K3RbCdAs2 (R3m)

This crystal was derived from Rb4BeP2 (R-3m; itself a constructed crystal) by replacing 75% of the Rb by K in an ordered pattern, then replacing P by As, then replacing Be by Cd.

How was it computed?
r2SCAN: meta-GGA DFT (our DFT code), gave the structure
HSE06: hybrid DFT (VASP), at the r2SCAN geometry
PBEsol: plane-wave DFT (our DFT code), relaxed for itself

Computing times, on virtual CPUs of a shared AMD EPYC server
Method | k-points | One run
r2SCAN (our DFT code) | 5×5×5 | 68 s on 1 CPU
PBEsol (our DFT code) | 5×5×5 | 39 s on 1 CPU
r2SCAN+D3(BJ)-ATM (our DFT code) | 5×5×5 | 47 s on 1 CPU
MN15-L (VASP) | 5×5×5 | not given
PBEsol0 (our DFT code) | 3×3×3 | 82 s on 1 CPU
HSE06 (VASP) | 3×3×3 | not given
One run is the wall time to compute the 7-atom cell from scratch, at fixed geometry with those k-points, plus any analysis of its bands, orbitals and charges, which differs between methods.

Where are the atoms?
The crystal is trigonal (R3m). Its primitive cell in POSCAR format:
K3RbCdAs2
1.0
2.9422 5.096 0
-2.9422 5.096 0
0 -3.3973 9.2453
Cd As K Rb
1 2 3 1
Direct
0.9987 0.9987 0.9961
0.0882 0.0882 0.2647
0.9091 0.9091 0.7272
0.2076 0.2076 0.6227
0.7914 0.7914 0.3741
0.3936 0.3936 0.1807
0.6115 0.6115 0.8346

What is known of its stability?
At 0 K, r2SCAN finds no imaginary vibration at the zone centre.

What does the calculation predict?
Band gap (eV): r2SCAN gives 0.92, HSE06 gives 1.18, PBEsol gives 0.59
Formation energy (eV/atom): r2SCAN gives −0.545, PBEsol gives −0.386
Volume per atom (Å³): r2SCAN gives 39.60, PBEsol gives 38.49
Bulk modulus (GPa): PBEsol gives 15
Harmonic-mean electron mass (m_e): r2SCAN gives 0.255, PBEsol gives 0.227
Harmonic-mean hole mass (m_e): r2SCAN gives 1.92, PBEsol gives 1.77

In r2SCAN the gap is indirect; the valence edge is mainly As p; the conduction edge is mainly K s and As s. The hybrid PBEsol0 in our DFT code disagrees on the band gap, giving 1.73 eV.